Relaxed point defects in Mg2Pt3Ga (R-3m)

Each is one defect in a periodic cell, named by the atoms that it adds and removes. Nearby atoms may have rearranged, and its site needn't be the most stable one. Unless it was free, the lattice is the bulk crystal's, which may come from another functional.

One Pt vacancy (Ga8Mg16Pt23), relaxed in r2SCAN:
47
Lattice="-5.4426 3.1423 7.7616 -5.4426 -3.1423 -7.7616 0 -6.2846 7.7616" pbc="T T T"
Pt -4.083 -2.353 -5.754
Mg -5.498 -3.149 -3.398
Pt -4.075 -5.417 -1.966
Pt -4.075 -0.867 -1.915
Pt -9.526 -0.783 -1.923
Pt -6.802 -0.783 -1.923
Mg -5.498 -3.135 -0.482
Ga -2.721 -4.617 -0.099
Ga -5.428 -9.408 0.013
Mg -5.427 -6.253 0.479
Mg -8.164 -1.58 0.493
Mg -2.721 -1.514 0.483
Pt -2.721 -6.285 1.94
Pt -9.523 -3.931 1.943
Pt -6.805 -3.931 1.943
Pt -4.083 -3.931 1.874
Pt -5.443 -1.571 1.94
Pt 0 -1.571 1.94
Pt -6.802 0.789 2.007
Mg -5.427 -6.316 3.401
Mg -8.164 -1.628 3.397
Mg -2.721 -1.562 3.388
Ga -8.164 -7.844 3.887
Ga -5.428 -3.162 3.868
Ga -8.164 1.475 3.98
Mg -2.721 -4.69 4.324
Mg -8.164 -4.736 4.365
Mg -5.387 -0.007 4.363
Pt -5.443 -4.713 5.821
Pt 0 -4.713 5.821
Pt -4.083 -2.359 5.803
Pt -1.359 -2.359 5.803
Pt -6.81 -2.275 5.795
Pt -2.721 0 5.821
Pt -6.81 2.275 5.847
Mg -8.164 -4.737 7.318
Mg -2.721 -4.691 7.278
Mg -5.387 0.007 7.279
Ga -5.457 -6.265 7.775
Ga -2.721 -1.583 7.756
Mg -5.459 -3.111 8.241
Pt -6.802 -0.789 9.635
Pt -4.08 -5.496 9.699
Pt -1.363 -5.496 9.699
Pt -2.721 -3.142 9.702
Mg -5.459 -3.173 11.163
Ga -5.457 -0.019 11.629
